Relaxed surfaces of Ti2NbPd (Fm-3m)

Miller indices refer to the conventional cell with roughly a = 6.4 Å. A slab's termination, or an adsorbate's site, needn't be the most stable one. Unless it was free, the lattice is the bulk crystal's, which may come from another functional.

A (110) slab (5 Nb, 5 Pd and 10 Ti atoms, net moment 1.8 μB), relaxed in r2SCAN:
20
Lattice="4.4892 0 0 0 6.3487 0 0 0 23.7585" pbc="T T F"
Nb 0 0 7.332
Ti 2.245 1.58 7.474
Pd 0 3.174 7.481
Ti 2.245 4.769 7.474
Pd 2.245 0 9.622
Ti 0 1.578 9.634
Nb 2.245 3.174 9.612
Ti 0 4.77 9.634
Nb 0 0 11.879
Ti 2.245 1.597 11.879
Pd 0 3.174 11.879
Ti 2.245 4.752 11.879
Pd 2.245 0 14.137
Ti 0 1.578 14.124
Nb 2.245 3.174 14.147
Ti 0 4.77 14.124
Ti 2.245 1.58 16.284
Pd 0 3.174 16.278
Ti 2.245 4.769 16.284
Nb 0 0 16.426

A (331) slab (16 Nb, 16 Pd and 32 Ti atoms, net moment 3.1 μB), relaxed in r2SCAN:
64
Lattice="8.9785 0 0 2.2446 9.7841 0 0 0 26.432" pbc="T T F"
Pd 4.487 3.064 7.531
Ti 2.343 1.51 7.931
Ti 6.629 1.507 7.924
Nb 2.245 9.778 8.088
Nb 6.732 9.776 8.128
Ti 4.504 8.244 8.594
Ti 8.964 8.245 8.595
Pd 2.246 6.723 8.926
Pd 6.733 6.716 8.924
Ti 4.49 5.143 9.202
Ti 8.978 5.137 9.239
Nb 2.257 3.641 9.499
Nb 6.72 3.632 9.498
Ti 8.977 2.087 9.882
Ti 4.488 2.068 10.02
Pd 2.247 0.53 10.326
Pd 6.731 0.528 10.324
Ti 2.245 8.778 10.664
Ti 6.733 8.762 10.695
Nb 4.486 7.221 11.002
Nb 8.981 7.208 10.997
Ti 6.732 5.648 11.374
Ti 2.246 5.652 11.384
Pd 4.495 4.135 11.726
Pd 8.972 4.123 11.711
Ti 2.229 2.588 12.133
Ti 6.749 2.59 12.13
Nb 4.491 1.038 12.533
Nb 8.976 1.043 12.493
Ti 4.479 9.266 12.886
Ti 8.988 9.275 12.89
Pd 2.242 7.729 13.212
Pd 6.737 7.72 13.22
Ti 4.499 6.183 13.546
Ti 8.968 6.174 13.542
Nb 2.242 4.627 13.899
Nb 6.736 4.621 13.939
Ti 4.505 3.077 14.299
Ti 8.963 3.075 14.302
Pd 2.239 1.53 14.706
Pd 6.74 1.542 14.721
Ti 4.488 0.013 15.048
Ti 8.98 0.016 15.058
Nb 4.492 8.228 15.43
Nb 8.976 8.24 15.435
Ti 2.246 6.686 15.737
Ti 6.734 6.671 15.768
Pd 4.487 5.134 16.106
Pd 8.982 5.136 16.108
Ti 2.246 3.597 16.412
Ti 6.735 3.578 16.55
Nb 4.477 2.023 16.933
Nb 8.992 2.033 16.934
Ti 2.244 0.522 17.23
Ti 6.735 0.527 17.193
Pd 2.246 8.732 17.508
Pd 6.733 8.725 17.506
Ti 4.474 7.204 17.838
Ti 8.993 7.203 17.837
Nb 2.247 5.672 18.304
Nb 6.734 5.671 18.344
Ti 4.391 4.155 18.501
Ti 9.083 4.158 18.508
Pd 2.247 2.601 18.901

A (111) slab (6 Nb, 6 Pd and 12 Ti atoms, net moment 0.8 μB), relaxed in r2SCAN:
24
Lattice="4.4892 0 0 0 7.7756 0 0 0 25.7763" pbc="T T F"
Pd 0 2.565 7.578
Ti 2.245 1.359 8.427
Ti 0 5.147 8.46
Nb 0 0.014 9.158
Nb 2.245 3.887 9.187
Ti 2.245 6.488 10.098
Ti 0 2.591 10.218
Pd 2.245 1.292 11.044
Pd 0 5.19 11.048
Ti 0 7.76 11.924
Ti 2.245 3.908 11.962
Nb 0 2.592 12.888
Nb 2.245 6.48 12.888
Ti 2.245 1.275 13.815
Ti 0 5.2 13.852
Pd 2.245 3.891 14.732
Pd 0 7.769 14.728
Ti 0 2.592 15.558
Ti 2.245 6.471 15.678
Nb 2.245 1.297 16.589
Nb 0 5.169 16.618
Ti 0 0.037 17.317
Ti 2.245 3.825 17.349
Pd 0 2.619 18.199

A (210) slab (16 Nb, 16 Pd and 32 Ti atoms, net moment 7.5 μB), relaxed in r2SCAN:
64
Lattice="6.3487 0 0 0 14.1962 0 0 0 26.137" pbc="T T F"
Nb 0 4.421 7.484
Pd 3.174 4.199 7.634
Ti 1.538 2.119 8.207
Ti 4.81 2.119 8.207
Ti 1.604 9.102 8.242
Ti 4.745 9.102 8.242
Nb 0 0.021 8.707
Nb 3.174 7.066 8.671
Pd 0 7.075 8.821
Pd 3.174 0.05 8.879
Ti 1.592 12.127 9.512
Ti 4.757 12.127 9.512
Ti 1.562 4.962 9.609
Ti 4.787 4.962 9.609
Nb 0 9.963 10.104
Pd 0 2.817 10.241
Pd 3.174 9.949 10.156
Nb 3.174 2.811 10.25
Ti 1.594 7.814 10.931
Ti 4.755 7.814 10.931
Ti 1.591 0.69 10.962
Ti 4.758 0.69 10.962
Pd 3.174 5.686 11.637
Nb 3.174 12.735 11.627
Pd 0 12.769 11.605
Nb 0 5.666 11.676
Ti 1.593 10.655 12.346
Ti 4.756 10.655 12.346
Ti 1.603 3.531 12.4
Ti 4.746 3.531 12.4
Pd 0 8.549 13.038
Nb 3.174 8.549 13.037
Nb 0 1.388 13.1
Pd 3.174 1.389 13.099
Ti 1.571 6.406 13.737
Ti 4.777 6.406 13.737
Ti 1.581 13.479 13.791
Ti 4.767 13.479 13.791
Pd 0 4.252 14.5
Nb 3.174 4.272 14.461
Nb 0 11.398 14.51
Pd 3.174 11.365 14.532
Ti 1.58 2.124 15.206
Ti 4.768 2.124 15.206
Ti 1.583 9.248 15.175
Ti 4.765 9.248 15.175
Nb 0 7.126 15.887
Pd 3.174 7.12 15.896
Pd 0 14.184 15.981
Nb 3.174 14.171 16.033
Ti 1.612 4.975 16.528
Ti 4.736 4.975 16.528
Ti 1.583 12.006 16.625
Ti 4.766 12.006 16.625
Pd 3.174 2.863 17.316
Pd 0 9.888 17.258
Nb 3.174 9.916 17.43
Nb 0 2.872 17.466
Ti 1.571 0.836 17.895
Ti 4.778 0.836 17.895
Ti 1.636 7.818 17.93
Ti 4.713 7.818 17.93
Pd 0 5.738 18.503
Nb 3.174 5.517 18.653
